Relaxed point defects in AlIn2P3 (Cmc21)

Each is one defect in a periodic cell, named by the atoms that it adds and removes. Nearby atoms may have rearranged, and its site needn't be the most stable one. Unless it was free, the lattice is the bulk crystal's, which may come from another functional.

One P vacancy (Al8In16P23, charge +3), relaxed in r2SCAN:
47
Lattice="0 -7.0375 6.6693 0 -7.0375 -6.6693 12.1833 0 0" pbc="T T T"
P 6.131 -8.073 -4.295
P 0.02 -4.574 -4.301
P 1.92 -8.282 -4.104
P 10.232 -8.266 -4.116
P 4.173 -4.806 -4.119
P 8.009 -4.732 -4.113
Al 12.132 -9.401 -3.386
In 4.158 -9.341 -3.372
In 8.088 -9.383 -3.318
Al 6.128 -5.924 -3.336
In 10.151 -5.863 -3.336
In 1.992 -5.839 -3.307
P 12.11 -9.548 -0.987
P 6.1 -5.997 -0.962
P 6.102 -13.043 -0.937
P 12.147 -2.494 -0.896
P 4.213 -9.357 -0.78
P 7.995 -9.331 -0.777
P 10.245 -5.799 -0.789
P 8 -2.287 -0.795
P 1.908 -12.836 -0.732
P 10.243 -12.838 -0.748
P 1.918 -5.768 -0.74
P 4.174 -2.287 -0.729
In 2.003 -8.246 -0.56
In 4.122 -11.778 0.003
In 8.077 -11.739 0.017
Al 12.147 -11.697 -0.011
Al 6.108 -8.153 -0.032
In 10.142 -8.213 -0.044
In 4.13 -4.739 -0.002
In 8.085 -4.706 0.001
Al 12.14 -4.687 -0.001
In 1.984 -1.203 -0.012
In 10.13 -1.176 0.024
Al 6.116 -1.123 0.004
P 6.124 -8.029 2.354
P 12.117 -4.558 2.372
P 10.28 -8.217 2.518
P 4.218 -4.762 2.544
P 8.007 -4.753 2.549
In 8.122 -9.35 3.327
Al 6.123 -5.893 3.377
In 10.142 -5.82 3.404
Al 11.72 -9.685 3.51
In 4.562 -9.581 3.492
In 2.005 -5.342 3.488

One P vacancy (Al8In16P23, charge -3), loosely relaxed in r2SCAN:
47
Lattice="0 -7.0375 6.6693 0 -7.0375 -6.6693 12.1833 0 0" pbc="T T T"
P 6.043 -8.12 -4.253
P 10.294 -8.192 -4.172
P 1.916 -8.281 -4.077
P 8.031 -4.762 -4.121
P 4.219 -4.731 -4.048
Al 12.152 -9.431 -3.387
In 8.116 -9.317 -3.358
In 10.303 -5.709 -3.383
In 4.028 -9.507 -3.266
Al 6.091 -5.92 -3.324
In 2.042 -5.83 -3.296
P 0.137 -2.427 -1.117
P 12.113 -9.562 -1.046
P 6.098 -13.054 -0.943
P 6.084 -6.007 -0.932
P 10.3 -12.835 -0.817
P 7.998 -9.305 -0.785
P 10.287 -5.763 -0.814
P 8.044 -2.272 -0.784
P 1.954 -12.822 -0.726
P 4.091 -9.296 -0.711
P 1.901 -5.922 -0.723
P 4.219 -2.335 -0.74
Al 0.057 -4.596 -0.081
In 10.294 -1.214 -0.095
In 8.112 -11.761 -0.024
Al 0.034 -11.672 -0.005
Al 6.051 -8.187 0.014
In 10.209 -8.221 -0.026
In 8.089 -4.712 -0.017
Al 6.095 -1.163 0.023
In 4.117 -11.727 0.07
In 4.037 -4.747 0.073
In 2.072 -1.186 0.051
In 1.798 -8.4 0.473
P 12.177 -4.525 2.306
P 0.142 -11.38 2.381
P 6.046 -8.115 2.4
P 10.326 -8.265 2.531
P 3.974 -4.96 2.64
P 7.951 -4.739 2.553
Al 0.435 -8.941 3.065
In 3.698 -9.192 3.249
In 8.09 -9.327 3.302
Al 6.023 -5.942 3.312
In 10.184 -5.812 3.252
In 1.683 -6.376 3.393

One P vacancy (Al8In16P23, charge +1), relaxed in r2SCAN:
47
Lattice="0 -7.0375 6.6693 0 -7.0375 -6.6693 12.1833 0 0" pbc="T T T"
P 6.036 -8.042 -4.315
P 0.038 -4.611 -4.304
P 1.92 -8.28 -4.108
P 10.306 -8.33 -4.081
P 8.022 -4.763 -4.123
P 4.116 -4.672 -4.141
In 8.058 -9.325 -3.361
Al 6.059 -5.847 -3.366
Al 0.066 -9.461 -3.266
In 4.073 -9.359 -3.303
In 2.031 -5.881 -3.271
In 10.184 -5.893 -3.327
P 6.102 -13.015 -0.977
P 6.084 -5.978 -0.986
P 1.919 -12.888 -0.872
P 12.172 -2.495 -0.913
P 4.136 -2.24 -0.89
P 10.26 -12.827 -0.757
P 0.093 -9.482 -0.844
P 8.018 -9.307 -0.801
P 10.264 -5.8 -0.772
P 7.997 -2.267 -0.764
P 4.183 -9.317 -0.734
P 1.933 -5.806 -0.707
In 4.081 -11.777 -0.036
Al 0.02 -11.705 -0.044
In 8.079 -11.726 -0.005
In 10.196 -8.241 -0.029
Al 6.116 -8.145 -0.032
In 4.116 -4.655 -0.039
In 8.082 -4.709 -0.013
Al 12.176 -4.677 0.032
In 2.014 -1.183 0.021
In 10.17 -1.178 0.031
Al 6.058 -1.107 -0.045
In 2.101 -8.184 0.254
P 6.103 -8.035 2.347
P 0.062 -4.627 2.417
P 10.224 -8.254 2.545
P 4.21 -4.743 2.52
P 8.039 -4.727 2.543
In 3.971 -9.191 3.181
In 2.106 -6.038 3.193
Al 6.13 -5.871 3.306
In 8.035 -9.384 3.355
In 10.192 -5.818 3.366
Al 11.805 -9.658 3.463

One P vacancy (Al8In16P23, charge -1), loosely relaxed in r2SCAN:
47
Lattice="0 -7.0375 6.6693 0 -7.0375 -6.6693 12.1833 0 0" pbc="T T T"
P 0.024 -4.625 -4.348
P 10.306 -8.333 -4.191
P 6.006 -7.998 -4.241
P 1.896 -8.282 -4.091
P 8.015 -4.761 -4.127
P 4.09 -4.526 -4.028
Al 0.024 -9.538 -3.372
In 8.068 -9.296 -3.378
In 10.208 -5.878 -3.37
In 2.024 -5.863 -3.261
Al 6.02 -5.781 -3.334
In 4.036 -9.332 -3.196
P 0.1 -2.482 -1.164
P 12.064 -9.599 -1.023
P 6.07 -5.985 -0.951
P 6.062 -13.014 -0.935
P 1.938 -12.859 -0.782
P 10.243 -12.882 -0.832
P 7.925 -9.314 -0.811
P 10.278 -5.782 -0.809
P 7.994 -2.273 -0.766
P 1.921 -5.96 -0.678
P 4.177 -2.295 -0.725
P 3.988 -9.243 -0.611
Al 12.16 -11.749 -0.075
In 10.122 -8.239 -0.071
Al 0.071 -4.654 -0.067
In 10.251 -1.249 -0.105
In 8.087 -11.749 -0.025
Al 6.01 -8.161 0.006
In 4.064 -4.727 0.038
In 8.082 -4.716 -0.02
In 2.009 -1.196 0.038
Al 6.065 -1.112 0.033
In 4.067 -11.7 0.068
In 1.638 -8.388 0.521
P 0.22 -4.709 2.349
P 6.153 -8.023 2.385
P 10.237 -8.263 2.49
P 8.09 -4.71 2.542
P 4.269 -4.689 2.592
Al 0.064 -9.394 2.98
In 8.084 -9.371 3.344
Al 6.182 -5.853 3.329
In 10.286 -5.816 3.265
In 3.942 -8.918 3.399
In 2.343 -6.227 3.353

One P vacancy (Al8In16P23, charge +2, atomic moments summing to 0.4 μB), relaxed in r2SCAN:
47
Lattice="0 -7.0375 6.6693 0 -7.0375 -6.6693 12.1833 0 0" pbc="T T T"
P 6.083 -8.054 -4.295
P 0.029 -4.572 -4.301
P 1.923 -8.285 -4.082
P 10.276 -8.289 -4.106
P 4.151 -4.735 -4.12
P 8.02 -4.749 -4.117
Al 0.001 -9.442 -3.342
In 4.119 -9.366 -3.345
In 8.08 -9.344 -3.338
In 2.009 -5.852 -3.311
Al 6.096 -5.882 -3.345
In 10.175 -5.865 -3.334
P 6.1 -13.031 -0.954
P 6.093 -5.99 -0.97
P 12.146 -9.537 -0.942
P 12.166 -2.488 -0.899
P 1.913 -12.867 -0.771
P 10.249 -12.831 -0.757
P 4.213 -9.352 -0.762
P 8.005 -9.316 -0.785
P 10.25 -5.794 -0.784
P 4.156 -2.263 -0.763
P 8.002 -2.278 -0.775
P 1.927 -5.763 -0.74
In 2.023 -8.228 -0.364
In 4.101 -11.789 -0.005
In 8.078 -11.733 0.007
Al 12.172 -11.71 -0.019
In 10.157 -8.212 -0.024
Al 6.112 -8.144 -0.022
In 4.133 -4.703 -0.007
In 8.08 -4.703 0.001
Al 12.15 -4.679 0.013
In 1.994 -1.197 0.035
In 10.151 -1.173 0.022
Al 6.096 -1.114 -0.009
P 6.118 -8.035 2.358
P 0.001 -4.596 2.389
P 10.252 -8.234 2.539
P 4.207 -4.765 2.541
P 8.019 -4.732 2.552
In 8.08 -9.375 3.349
Al 6.125 -5.884 3.343
In 4.247 -9.38 3.379
In 2.04 -5.752 3.364
In 10.165 -5.814 3.376
Al 11.84 -9.616 3.472

One P vacancy (Al8In16P23, charge -2, atomic moments summing to 0.5 μB), relaxed in r2SCAN:
47
Lattice="0 -7.0375 6.6693 0 -7.0375 -6.6693 12.1833 0 0" pbc="T T T"
P 6.034 -8.111 -4.311
P 1.936 -8.27 -4.072
P 10.33 -8.206 -4.098
P 8.026 -4.78 -4.127
P 4.202 -4.725 -4.126
In 4.053 -9.536 -3.351
In 8.104 -9.293 -3.368
Al 6.074 -5.916 -3.357
Al 0.031 -9.436 -3.305
In 2.044 -5.814 -3.294
In 10.295 -5.713 -3.347
P 6.079 -5.997 -0.968
P 0.088 -9.487 -0.919
P 0.049 -2.46 -0.937
P 4.167 -2.304 -0.862
P 1.919 -12.857 -0.773
P 10.303 -12.802 -0.769
P 4.235 -9.355 -0.825
P 8.07 -9.305 -0.799
P 10.278 -5.77 -0.78
P 8.034 -2.268 -0.777
P 1.905 -5.883 -0.733
In 4.108 -11.771 -0.016
In 8.095 -11.75 -0.025
Al 0.056 -11.644 0.025
Al 6.128 -8.184 -0.043
In 10.257 -8.222 -0.007
In 4.045 -4.714 0.028
In 8.077 -4.71 -0.02
Al 0.029 -4.645 0.011
Al 6.064 -1.159 -0.039
In 10.235 -1.17 -0.002
In 2.054 -1.186 0.06
In 2.136 -8.323 0.402
P 6.103 -8.081 2.335
P 0.13 -11.35 2.426
P 12.159 -4.566 2.395
P 7.925 -4.706 2.543
P 10.214 -8.238 2.562
P 3.933 -4.996 2.589
In 3.804 -9.188 3.056
In 8.042 -9.371 3.323
In 1.597 -6.497 3.342
Al 6.004 -5.921 3.278
In 10.116 -5.791 3.312
Al 0.119 -9.032 3.367
P 6.108 -6.018 5.683

One P vacancy (Al8In16P23, charge -4, atomic moments summing to 0.5 μB), relaxed in r2SCAN:
47
Lattice="0 -7.0375 6.6693 0 -7.0375 -6.6693 12.1833 0 0" pbc="T T T"
P 6.097 -8.099 -4.269
P 1.92 -8.277 -4.077
P 10.283 -8.237 -4.139
P 4.212 -4.747 -4.074
P 8.021 -4.747 -4.108
Al 12.172 -9.446 -3.36
In 10.268 -5.757 -3.375
In 4.076 -9.461 -3.292
In 8.115 -9.363 -3.337
Al 6.091 -5.915 -3.337
In 2.019 -5.818 -3.325
P 0.093 -2.434 -1.056
P 6.09 -13.04 -0.958
P 12.164 -9.533 -1.009
P 6.081 -6.004 -0.943
P 1.937 -12.816 -0.782
P 10.287 -12.83 -0.806
P 8.007 -9.292 -0.76
P 1.906 -5.869 -0.765
P 10.287 -5.768 -0.798
P 4.198 -2.294 -0.762
P 8.029 -2.267 -0.795
P 4.102 -9.282 -0.746
In 10.264 -1.213 -0.057
In 8.099 -11.755 -0.01
Al 0.036 -11.668 -0.008
In 4.087 -11.715 0.042
Al 6.036 -8.185 0.025
In 10.237 -8.225 0.009
In 4.04 -4.707 0.049
In 8.087 -4.71 -0.02
Al 0.054 -4.591 -0.048
In 2.043 -1.162 0.047
Al 6.089 -1.149 0.004
In 1.869 -8.303 0.538
P 0.016 -4.538 2.336
P 0.076 -11.438 2.377
P 5.953 -8.135 2.409
P 10.389 -8.298 2.566
P 4.024 -4.88 2.611
P 7.972 -4.783 2.552
Al 0.513 -9.075 3.14
In 3.531 -9.224 3.237
In 8.08 -9.281 3.269
In 1.789 -6.43 3.269
Al 6.014 -5.948 3.29
In 10.22 -5.847 3.262

One Al vacancy (Al7In16P24, charge -3), relaxed in r2SCAN:
47
Lattice="0 -7.0375 6.6693 0 -7.0375 -6.6693 12.1833 0 0" pbc="T T T"
P 6.091 -8.076 -4.296
P 1.919 -8.252 -4.136
P 10.264 -8.247 -4.131
P 4.152 -4.775 -4.125
P 8.032 -4.78 -4.13
Al 6.091 -5.887 -3.363
Al -0.001 -9.384 -3.288
In 4.07 -9.352 -3.318
In 8.114 -9.356 -3.324
In 1.897 -5.792 -3.323
In 10.29 -5.789 -3.323
P 6.09 -13.035 -0.957
P 12.18 -9.648 -0.961
P 6.092 -6.021 -0.964
P 0 -2.451 -0.902
P 4.155 -9.337 -0.753
P 8.028 -9.333 -0.761
P 4.175 -2.29 -0.784
P 8.008 -2.286 -0.79
P 1.749 -12.738 -0.718
P 10.433 -12.74 -0.714
P 1.923 -5.791 -0.742
P 10.26 -5.792 -0.741
In 3.992 -11.832 -0.053
In 8.191 -11.83 -0.057
In 1.887 -8.277 -0.052
In 10.295 -8.275 -0.047
Al 6.091 -8.203 -0.022
In 4.094 -4.714 0.011
In 8.09 -4.712 0.007
Al 12.182 -4.624 0.032
In 2.01 -1.066 -0.047
Al 6.091 -1.137 -0.033
In 10.174 -1.067 -0.044
P 0.004 -11.573 2.287
P 6.093 -8.079 2.374
P 0.001 -4.548 2.409
P 1.886 -8.288 2.54
P 10.298 -8.285 2.546
P 4.162 -4.762 2.57
P 8.02 -4.767 2.564
In 4.066 -9.374 3.313
In 8.119 -9.377 3.309
Al 6.09 -5.9 3.329
Al 0 -9.52 3.37
In 1.985 -5.876 3.45
In 10.2 -5.874 3.453

One Al vacancy (Al7In16P24, charge -2, atomic moments summing to 0.5 μB), relaxed in r2SCAN:
47
Lattice="0 -7.0375 6.6693 0 -7.0375 -6.6693 12.1833 0 0" pbc="T T T"
P 6.093 -8.072 -4.295
P 1.918 -8.247 -4.122
P 10.266 -8.243 -4.117
P 4.152 -4.777 -4.118
P 8.033 -4.782 -4.124
Al 0 -9.43 -3.374
Al 6.092 -5.887 -3.357
In 4.081 -9.355 -3.332
In 8.105 -9.358 -3.335
In 1.896 -5.78 -3.334
In 10.292 -5.779 -3.333
P 6.087 -13.05 -0.956
P 0.002 -9.591 -1
P 6.091 -6.003 -0.96
P 0 -2.455 -0.896
P 4.181 -9.344 -0.766
P 8.003 -9.342 -0.771
P 1.908 -5.828 -0.757
P 10.274 -5.833 -0.753
P 4.145 -2.274 -0.777
P 8.037 -2.273 -0.779
P 1.753 -12.683 -0.734
P 10.423 -12.687 -0.729
In 4.018 -11.826 -0.042
In 8.161 -11.827 -0.046
In 1.963 -8.301 0.003
In 10.222 -8.304 0.007
Al 6.091 -8.183 -0.011
In 4.077 -4.718 0.005
In 8.105 -4.719 0.002
Al 12.181 -4.653 0.021
Al 6.09 -1.152 -0.027
In 1.982 -1.049 -0.03
In 10.2 -1.049 -0.029
P 0.003 -11.564 2.276
P 6.094 -8.08 2.379
P -0.001 -4.585 2.389
P 1.891 -8.293 2.568
P 10.293 -8.293 2.573
P 4.168 -4.761 2.562
P 8.017 -4.766 2.557
In 4.077 -9.379 3.323
In 8.109 -9.383 3.322
Al 6.092 -5.903 3.329
Al 0.001 -9.52 3.379
In 2.002 -5.866 3.434
In 10.182 -5.867 3.438

One In vacancy (Al8In15P24, charge -3), relaxed in r2SCAN:
47
Lattice="0 -7.0375 6.6693 0 -7.0375 -6.6693 12.1833 0 0" pbc="T T T"
P 6.074 -8.078 -4.28
P 0.01 -4.539 -4.3
P 1.912 -8.282 -4.099
P 10.272 -8.285 -4.1
P 4.158 -4.755 -4.111
P 8.009 -4.762 -4.119
Al 0.005 -9.462 -3.263
In 8.082 -9.354 -3.311
Al 6.069 -5.896 -3.338
In 10.218 -5.833 -3.328
In 4.079 -9.377 -3.194
In 1.983 -5.841 -3.217
P 6.081 -13.031 -0.958
P 0.157 -9.477 -0.937
P 6.067 -6.011 -0.948
P 12.179 -2.464 -0.948
P 1.928 -12.817 -0.777
P 10.272 -12.836 -0.773
P 8.046 -9.272 -0.752
P 10.29 -5.797 -0.762
P 4.18 -2.28 -0.774
P 8.001 -2.29 -0.779
P 4.015 -9.204 -0.688
P 1.897 -5.962 -0.708
Al 0.01 -11.608 -0.05
Al 6.022 -8.234 -0.052
In 8.087 -11.726 -0.028
In 4.09 -11.617 -0.025
In 10.34 -8.286 -0.045
Al 0.095 -4.66 -0.048
In 3.977 -4.743 -0.028
In 8.082 -4.745 -0.013
In 2.006 -1.168 0.022
In 10.19 -1.192 0.006
Al 6.08 -1.127 -0.003
P 1.903 -8.293 2.342
P 6.067 -8.089 2.366
P 0.03 -4.561 2.362
P 10.29 -8.289 2.552
P 4.151 -4.753 2.557
P 8.01 -4.765 2.561
Al 0.097 -9.379 3.32
In 3.972 -9.326 3.311
In 8.084 -9.344 3.315
In 1.993 -5.981 3.312
Al 6.064 -5.914 3.311
In 10.224 -5.849 3.321

One In vacancy (Al8In15P24, charge -2, atomic moments summing to 0.5 μB), relaxed in r2SCAN:
47
Lattice="0 -7.0375 6.6693 0 -7.0375 -6.6693 12.1833 0 0" pbc="T T T"
P 6.08 -8.08 -4.28
P 0.009 -4.534 -4.294
P 1.923 -8.31 -4.107
P 10.268 -8.276 -4.109
P 8.007 -4.759 -4.121
P 4.17 -4.744 -4.11
In 8.085 -9.357 -3.315
Al 12.176 -9.437 -3.281
In 1.995 -5.87 -3.33
Al 6.078 -5.9 -3.342
In 10.205 -5.83 -3.336
In 4.103 -9.378 -3.194
P 6.089 -6.031 -0.951
P 6.068 -13.04 -0.95
P 0.109 -9.452 -0.944
P 0.02 -2.492 -0.949
P 1.944 -12.823 -0.766
P 10.304 -12.822 -0.773
P 8.032 -9.301 -0.757
P 1.889 -5.826 -0.791
P 10.249 -5.812 -0.767
P 4.174 -2.312 -0.786
P 8.007 -2.28 -0.777
P 4.006 -9.184 -0.691
In 8.092 -11.754 -0.026
Al 0.044 -11.609 -0.031
In 4.096 -11.61 -0.023
In 10.284 -8.283 -0.02
Al 6.029 -8.247 -0.039
In 4.062 -4.767 0.014
In 8.07 -4.726 0
Al 12.18 -4.674 0.007
In 2.017 -1.184 0.017
In 10.205 -1.195 -0.001
Al 6.074 -1.143 0.002
P 1.901 -8.271 2.328
P 6.074 -8.091 2.373
P 0.022 -4.56 2.392
P 10.291 -8.29 2.564
P 4.155 -4.76 2.579
P 8.008 -4.765 2.566
Al 0.104 -9.371 3.316
In 3.974 -9.313 3.297
In 8.085 -9.348 3.321
In 1.993 -5.974 3.329
Al 6.072 -5.92 3.323
In 10.211 -5.851 3.329

One interstitial P atom (Al8In16P25, charge +1), loosely relaxed in r2SCAN:
49
Lattice="0 -7.0375 6.6693 0 -7.0375 -6.6693 12.1833 0 0" pbc="T T T"
P 6.053 -8.086 -4.273
P 1.905 -8.314 -4.168
P 10.186 -8.382 -4.118
P 4.068 -4.781 -4.1
P 7.734 -4.748 -4.062
Al 12.166 -9.403 -3.403
In 4.08 -9.376 -3.325
In 8.004 -9.422 -3.305
In 9.787 -6.052 -3.281
In 1.964 -5.952 -3.305
Al 5.92 -5.946 -3.287
P 0.021 -9.371 -1.05
P 12.177 -2.494 -0.984
P 2.011 -12.903 -0.897
P 6.068 -6.023 -0.92
P 4.161 -9.342 -0.775
P 7.988 -9.326 -0.752
P 1.907 -5.78 -0.78
P 10.229 -5.829 -0.788
P 4.173 -2.291 -0.799
P 7.995 -2.284 -0.731
P 10.323 -12.763 -0.466
Al 0.316 -11.51 -0.247
In 4.092 -11.763 0.024
In 7.928 -11.736 0.047
In 2.027 -8.197 -0.004
Al 6.064 -8.188 0.013
In 4.094 -4.698 -0.021
In 8.07 -4.725 0.035
Al 12.152 -4.666 -0.044
In 2 -1.234 -0.039
In 10.19 -1.23 0.019
Al 6.064 -1.149 0.018
In 10.164 -8.275 0.064
P 10.643 -11.534 1.527
P 0.558 -11.297 2.096
P 6.068 -8.101 2.388
P 12.18 -4.547 2.36
P 1.971 -8.173 2.535
P 4.229 -4.719 2.517
P 10.239 -8.291 2.642
P 7.992 -4.805 2.605
In 2.065 -5.77 3.239
In 4.077 -9.385 3.324
Al 0.083 -9.294 3.313
Al 6.063 -5.947 3.332
In 8.024 -9.388 3.395
In 10.21 -5.81 3.369
P 6.051 -6.042 5.708

One interstitial P atom (Al8In16P25, charge +3), loosely relaxed in r2SCAN:
49
Lattice="0 -7.0375 6.6693 0 -7.0375 -6.6693 12.1833 0 0" pbc="T T T"
P 6.035 -8.037 -4.288
P 4.015 -4.671 -4.167
P 1.903 -8.382 -4.133
P 10.257 -8.282 -4.125
P 7.953 -4.716 -4.139
Al 12.142 -9.451 -3.326
In 4.11 -9.387 -3.32
In 8.052 -9.326 -3.333
Al 6.09 -5.903 -3.307
In 1.971 -6.069 -3.208
In 9.987 -5.952 -3.231
P 6.077 -5.982 -0.956
P 12.148 -9.504 -0.948
P 12.14 -2.472 -0.914
P 10.24 -12.83 -0.762
P 4.165 -9.315 -0.767
P 7.995 -9.299 -0.791
P 7.99 -2.277 -0.762
P 1.924 -12.853 -0.735
P 10.239 -5.791 -0.742
P 1.914 -5.74 -0.725
P 4.165 -2.269 -0.713
In 4.176 -11.778 -0.116
Al 12.153 -11.69 -0.065
In 1.978 -8.185 -0.107
In 8.09 -11.711 -0.022
Al 6.087 -8.16 -0.038
In 10.148 -8.227 0.002
In 4.124 -4.7 0.014
In 8.065 -4.688 0.01
Al 12.141 -4.638 -0.002
In 1.965 -1.214 -0.013
In 10.141 -1.169 -0.001
Al 6.097 -1.117 0.009
P 2.022 -10.55 1.784
P 6.156 -8.031 2.339
P 0.062 -11.553 2.375
P 12.134 -4.587 2.382
P 1.914 -8.445 2.544
P 7.993 -4.708 2.548
P 10.21 -8.235 2.55
P 4.188 -4.783 2.558
Al 6.124 -5.89 3.329
Al 12.029 -9.37 3.419
In 8.085 -9.349 3.373
In 10.123 -5.822 3.364
In 1.99 -5.643 3.415
In 4.299 -9.257 3.462
P 6.149 -6.019 5.693

One interstitial P atom (Al8In16P25, charge -1), loosely relaxed in r2SCAN:
49
Lattice="0 -7.0375 6.6693 0 -7.0375 -6.6693 12.1833 0 0" pbc="T T T"
P 6.054 -8.066 -4.298
P 1.89 -8.341 -4.167
P 10.21 -8.335 -4.163
P 4.202 -4.761 -4.102
P 7.895 -4.759 -4.102
Al 12.14 -9.424 -3.375
In 4.081 -9.374 -3.327
In 8.025 -9.376 -3.322
In 2.109 -5.992 -3.263
In 9.991 -5.988 -3.26
Al 6.05 -5.908 -3.331
P 12.146 -9.514 -1.008
P 12.139 -2.541 -1.018
P 6.052 -6.043 -0.95
P 1.857 -12.862 -0.829
P 10.247 -12.855 -0.834
P 4.129 -9.359 -0.766
P 7.974 -9.361 -0.764
P 1.89 -5.849 -0.752
P 4.138 -2.305 -0.797
P 7.963 -2.305 -0.794
P 10.208 -5.857 -0.749
In 1.942 -1.217 -0.074
In 10.158 -1.209 -0.072
In 4.024 -11.803 0.016
In 8.079 -11.808 0.016
Al 12.143 -11.663 0.011
In 1.948 -8.288 0.044
Al 6.051 -8.212 0.004
In 4.065 -4.727 -0.011
In 8.036 -4.727 -0.008
Al 12.139 -4.681 -0.048
Al 6.05 -1.15 -0.022
In 10.158 -8.3 0.051
P 1.087 -11.204 2.112
P 11.012 -11.212 2.102
P 12.14 -4.52 2.333
P 6.047 -8.091 2.381
P 4.174 -4.733 2.541
P 7.922 -4.732 2.541
P 10.224 -8.15 2.59
P 1.87 -8.145 2.583
In 4.011 -9.359 3.309
In 8.081 -9.359 3.312
Al 12.138 -9.419 3.278
Al 6.048 -5.925 3.327
In 1.974 -5.753 3.299
In 10.121 -5.756 3.297
P 6.05 -6.024 5.705

One interstitial P atom (Al8In16P25, charge -3), loosely relaxed in r2SCAN:
49
Lattice="0 -7.0375 6.6693 0 -7.0375 -6.6693 12.1833 0 0" pbc="T T T"
P 6.051 -8.02 -4.259
P 1.934 -8.4 -4.189
P 10.171 -8.402 -4.201
P 4.035 -4.84 -4.002
P 8.061 -4.84 -3.999
Al 12.138 -9.411 -3.419
In 4.102 -9.352 -3.292
In 8.009 -9.333 -3.284
Al 6.052 -5.809 -3.348
In 1.464 -6.087 -3.183
In 10.769 -6.125 -3.171
P 12.138 -9.434 -1.044
P 12.144 -2.54 -1.025
P 6.049 -13.017 -0.897
P 6.05 -6.008 -0.937
P 1.852 -12.83 -0.811
P 10.241 -12.824 -0.817
P 4.158 -2.275 -0.785
P 7.942 -2.275 -0.789
P 4.128 -9.338 -0.723
P 7.975 -9.333 -0.719
P 1.923 -5.793 -0.681
P 10.187 -5.792 -0.69
In 1.944 -1.205 -0.075
In 10.156 -1.201 -0.084
Al 12.134 -11.579 -0.013
Al 6.049 -8.171 0.029
In 4.083 -4.694 0.034
In 8.024 -4.696 0.034
Al 12.142 -4.682 0.015
Al 6.052 -1.112 0.017
In 4.003 -11.779 0.127
In 8.091 -11.778 0.132
In 1.939 -8.237 0.068
In 10.16 -8.229 0.076
P 1.109 -11.073 2.033
P 10.991 -11.09 2.042
P 6.046 -8.092 2.413
P 12.145 -4.541 2.386
P 1.893 -8.114 2.614
P 10.197 -8.116 2.622
P 4.22 -4.72 2.589
P 7.889 -4.702 2.594
In 4.014 -9.419 3.302
In 8.075 -9.426 3.305
Al 12.134 -9.375 3.261
In 2.013 -5.727 3.322
In 10.09 -5.724 3.321
Al 6.056 -5.939 3.393

One interstitial P atom (Al8In16P25, charge +2, atomic moments summing to 0.5 μB), loosely relaxed in r2SCAN:
49
Lattice="0 -7.0375 6.6693 0 -7.0375 -6.6693 12.1833 0 0" pbc="T T T"
P 6.058 -8.053 -4.284
P 12.166 -4.56 -4.296
P 1.911 -8.375 -4.13
P 10.262 -8.278 -4.129
P 4.083 -4.715 -4.138
P 7.965 -4.722 -4.137
In 4.118 -9.391 -3.324
Al 12.146 -9.449 -3.337
In 8.069 -9.338 -3.334
Al 6.091 -5.903 -3.326
In 10.022 -5.922 -3.259
In 1.98 -6.041 -3.228
P 6.12 -13.044 -0.968
P 12.153 -9.497 -0.959
P 6.08 -5.984 -0.961
P 12.15 -2.472 -0.923
P 1.913 -12.85 -0.761
P 10.247 -12.823 -0.778
P 4.17 -9.307 -0.774
P 7.996 -9.304 -0.789
P 10.233 -5.793 -0.753
P 7.996 -2.272 -0.766
P 1.908 -5.749 -0.735
P 4.177 -2.268 -0.717
In 4.132 -11.76 -0.078
Al 12.165 -11.676 -0.051
In 1.982 -8.194 -0.083
In 8.086 -11.723 -0.021
Al 6.088 -8.156 -0.03
In 10.154 -8.228 -0.004
In 4.117 -4.702 0.007
In 8.062 -4.69 0.011
Al 12.139 -4.641 -0.008
In 1.978 -1.203 -0.013
In 10.153 -1.162 -0.006
Al 6.1 -1.112 0.011
P 1.974 -10.534 1.936
P 6.147 -8.039 2.351
P 12.117 -4.573 2.371
P 10.222 -8.252 2.547
P 1.915 -8.337 2.561
P 4.181 -4.781 2.554
P 7.991 -4.72 2.553
Al 6.109 -5.893 3.332
In 8.086 -9.356 3.364
Al 12.06 -9.377 3.408
In 4.264 -9.281 3.446
In 10.129 -5.836 3.353
In 1.97 -5.696 3.372

One interstitial P atom (Al8In16P25, charge -2, atomic moments summing to 0.4 μB), loosely relaxed in r2SCAN:
49
Lattice="0 -7.0375 6.6693 0 -7.0375 -6.6693 12.1833 0 0" pbc="T T T"
P 6.052 -8.037 -4.262
P 1.907 -8.357 -4.165
P 10.187 -8.366 -4.174
P 4.096 -4.821 -4.017
P 8.016 -4.826 -4.012
Al 12.138 -9.404 -3.394
In 4.089 -9.352 -3.292
In 8.012 -9.348 -3.282
Al 6.056 -5.861 -3.316
In 1.742 -5.998 -3.231
In 10.394 -6.009 -3.234
P 12.142 -9.461 -1.028
P 12.143 -2.536 -1.013
P 6.052 -13.031 -0.903
P 6.053 -6.028 -0.925
P 1.86 -12.842 -0.81
P 10.247 -12.838 -0.811
P 4.146 -2.287 -0.776
P 7.95 -2.291 -0.777
P 4.127 -9.346 -0.725
P 7.976 -9.346 -0.718
P 1.906 -5.816 -0.702
P 10.207 -5.819 -0.7
In 1.942 -1.206 -0.062
In 10.154 -1.206 -0.069
Al 12.143 -11.612 -0.018
Al 6.049 -8.191 0.037
In 4.079 -4.708 0.027
In 8.033 -4.713 0.032
Al 12.145 -4.676 -0.003
Al 6.05 -1.128 0.014
In 4.013 -11.786 0.101
In 8.093 -11.791 0.106
In 1.94 -8.261 0.071
In 10.163 -8.263 0.08
P 1.099 -11.076 2.049
P 11.009 -11.077 2.044
P 6.051 -8.1 2.419
P 12.147 -4.52 2.371
P 1.893 -8.105 2.614
P 10.207 -8.108 2.623
P 4.211 -4.716 2.582
P 7.901 -4.711 2.589
In 4.01 -9.397 3.319
In 8.089 -9.402 3.324
Al 12.142 -9.351 3.283
In 2.005 -5.718 3.322
In 10.106 -5.717 3.325
Al 6.056 -5.937 3.385
